SrCaRu2P2 (Imma)

This crystal was built from SrRuP (P4/nmm; itself a constructed crystal) by replacing 50% of the Sr by Ca in an ordered pattern.

The geometry is from r2SCAN (500 eV cutoff) under symmetry constraints. Values from the hybrid HSE06, PBEsol and the machine-learned potential PET-OMat-S follow a separate relaxation.

Computing times, on virtual CPUs of a shared Intel Xeon server
Method | k-points | One run
r2SCAN | 6×6×6 | 5 min on 2 CPUs
PBEsol | 6×6×6 | 98 s on 2 CPUs
r2SCAN+SOC | 6×6×6 | 4.6 min on 4 CPUs
HSE06 | 6×6×6 | 3.2 min on 8 CPUs
PET-OMat-S | n/a | under 1 s on 1 CPU
PBEsol+DMFT (w2dynamics) | 6×6×6 | not given
One run is the wall time to compute the 12-atom cell from scratch, at fixed geometry with those k-points, plus any analysis of its bands, orbitals and charges, which differs between methods. DMFT's k-points and times are for primitive cells, which can have fewer atoms, and one run covers its bands and all the iterations of its loop.

The formation energy's elemental references include orthorhombic P. HSE06 tends to make a metal's bands too wide and its moments too large, so a GGA is often nearer to measurement. The density of states is a broadened average over interpolated bands, and can be 20% or more from the value at the Fermi level itself.

The crystal is orthorhombic (Imma). Its primitive cell in extended XYZ format, in Å:
12
Lattice="4.0022 -4.0022 0 4.0077 4.0077 0 -4.005 -0.0028 8.6224" pbc="T T T"
P -2.002 -0.001 7.443
P 2.002 0.001 7.428
P 4.006 2.005 1.194
P 4.004 -2 1.179
Ca 6.007 0.004 2.457
Ca 0.001 2.002 6.165
Sr 2.002 0.001 2.674
Sr -0.001 -2.002 5.948
Ru 4.006 4.006 0
Ru 4.007 0.005 0
Ru 2.006 2.006 0
Ru 6.007 2.005 0

Property | r2SCAN | HSE06 | PBEsol | PET-OMat-S
Formation energy (eV/atom) | −0.939 | −0.970 | −0.875 | −0.846
Volume per atom (Å³) | 23.05 | 22.94 | 21.89 | 22.81
Bulk modulus (GPa) | n/a | n/a | 42 | n/a
Density of states within 0.4 eV of E_F (states/eV per atom) | 0.51 | 0.39 | 0.56 | n/a
Shear modulus (GPa) | n/a | n/a | 36 | n/a
Debye temperature from elasticity (K) | n/a | n/a | 316 | n/a

It has no band gap in r2SCAN. It has none in HSE06 either. Dynamical mean-field theory (PBEsol+DMFT in w2dynamics; U = 4.7 eV and J = 0.62 eV on Ru d; a static U of 2 eV on P p) describes the paramagnet at 600 K. Such results depend on U and J, and some true Mott insulators stay metals. The paramagnet is a Fermi liquid. It has a mass enhancement of 1.0 and no large unscreened d moment.

At 0 K, r2SCAN finds no imaginary vibration at the zone centre, though PET-OMat-S finds almost no stiffness against one strain.